Relaxed crystal structures

Rb3TeF (Pm-3m), relaxed in r2SCAN+rVV10:
{"group": "Pm-3m", "cell": {"a": 5.469}, "sites": [["Te", "1a", 0, 0, 0], ["F", "1b", 0.5, 0.5, 0.5], ["Rb", "3c", 0, 0.5, 0.5]]}

Cs6SiTeF8 (Fm-3m), relaxed in r2SCAN+rVV10:
{"group": "Fm-3m", "cell": {"a": 11.641}, "sites": [["Te", "4a", 0, 0, 0], ["Si", "4b", 0.5, 0.5, 0.5], ["F", "8c", 0.25, 0.25, 0.25], ["Cs", "24d", 0, 0.25, 0.25], ["F", "24e", 0.3541, 0, 0]]}

Cs6HfTeF8 (Fm-3m), relaxed in r2SCAN+rVV10:
{"group": "Fm-3m", "cell": {"a": 11.886}, "sites": [["Te", "4a", 0, 0, 0], ["Hf", "4b", 0.5, 0.5, 0.5], ["F", "8c", 0.25, 0.25, 0.25], ["Cs", "24d", 0, 0.25, 0.25], ["F", "24e", 0.3322, 0, 0]]}

Cs6ZrTeF8 (Fm-3m), relaxed in r2SCAN+rVV10:
{"group": "Fm-3m", "cell": {"a": 11.894}, "sites": [["Te", "4a", 0, 0, 0], ["Zr", "4b", 0.5, 0.5, 0.5], ["F", "8c", 0.25, 0.25, 0.25], ["Cs", "24d", 0, 0.25, 0.25], ["F", "24e", 0.3313, 0, 0]]}

Cs12HfSiTe2F16 (R-3m), relaxed in r2SCAN+rVV10:
{"group": "R-3m", "cell": {"a": 8.322, "c": 40.714}, "sites": [["Si", "3a", 0, 0, 0], ["Hf", "3b", 0, 0, 0.5], ["Te", "6c", 0, 0, 0.2523], ["F", "6c", 0, 0, 0.1252], ["F", "6c", 0, 0, 0.3752], ["Cs", "9e", 0.5, 0, 0], ["Cs", "9d", 0.5, 0, 0.5], ["Cs", "18h", 0.1641, 0.8359, 0.0816], ["F", "18h", 0.9037, 0.0963, 0.024], ["F", "18h", 0.8872, 0.1128, 0.5283]]}

Cs12HfSiTe2F16 (P4/mmm), relaxed in r2SCAN+rVV10:
{"group": "P4/mmm", "cell": {"a": 8.321, "c": 11.753}, "sites": [["Si", "1a", 0, 0, 0], ["Hf", "1d", 0.5, 0.5, 0.5], ["Te", "1c", 0.5, 0.5, 0], ["Te", "1b", 0, 0, 0.5], ["F", "4i", 0, 0.5, 0.2493], ["Cs", "2f", 0, 0.5, 0], ["Cs", "2e", 0, 0.5, 0.5], ["Cs", "8r", 0.2463, 0.2463, 0.2463], ["F", "2g", 0, 0, 0.1445], ["F", "4j", 0.1443, 0.1443, 0], ["F", "2h", 0.5, 0.5, 0.3303], ["F", "4k", 0.3306, 0.3306, 0.5]]}

Cs6WO4TeF2 (F-43m), relaxed in r2SCAN+rVV10:
{"group": "F-43m", "cell": {"a": 11.964}, "sites": [["Te", "4a", 0, 0, 0], ["W", "4b", 0.5, 0.5, 0.5], ["F", "4c", 0.25, 0.25, 0.25], ["F", "4d", 0.75, 0.75, 0.75], ["Cs", "24g", 0.0017, 0.25, 0.25], ["O", "16e", 0.4143, 0.4143, 0.4143]]}

Cs12HfSiTe2F16 (P-3m1), relaxed in r2SCAN+rVV10:
{"group": "P-3m1", "cell": {"a": 8.294, "c": 13.636}, "sites": [["Si", "1a", 0, 0, 0], ["Hf", "1b", 0, 0, 0.5], ["Te", "2d", "1/3", "2/3", 0.2431], ["F", "2d", "1/3", "2/3", 0.8769], ["F", "2d", "1/3", "2/3", 0.6245], ["Cs", "3e", 0.5, 0, 0], ["Cs", "3f", 0.5, 0, 0.5], ["Cs", "6i", 0.8329, 0.1671, 0.2447], ["F", "6i", 0.0965, 0.9035, 0.0719], ["F", "6i", 0.113, 0.887, 0.4152]]}

Cs12HfSiTe2F16 (Cmmm), relaxed in r2SCAN+rVV10:
{"group": "Cmmm", "cell": {"a": 11.766, "b": 11.581, "c": 12.199}, "sites": [["Si", "2a", 0, 0, 0], ["Hf", "2b", 0.5, 0, 0], ["Te", "2c", 0.5, 0, 0.5], ["Te", "2d", 0, 0, 0.5], ["F", "8m", 0.25, 0.25, 0.2521], ["Cs", "4e", 0.25, 0.25, 0], ["Cs", "4f", 0.25, 0.25, 0.5], ["Cs", "8n", 0, 0.2947, 0.2606], ["Cs", "8o", 0.1911, 0, 0.2564], ["F", "4g", 0.1445, 0, 0], ["F", "8n", 0, 0.1028, 0.0992], ["F", "4i", 0, 0.3283, 0], ["F", "8o", 0.3828, 0, 0.1178]]}
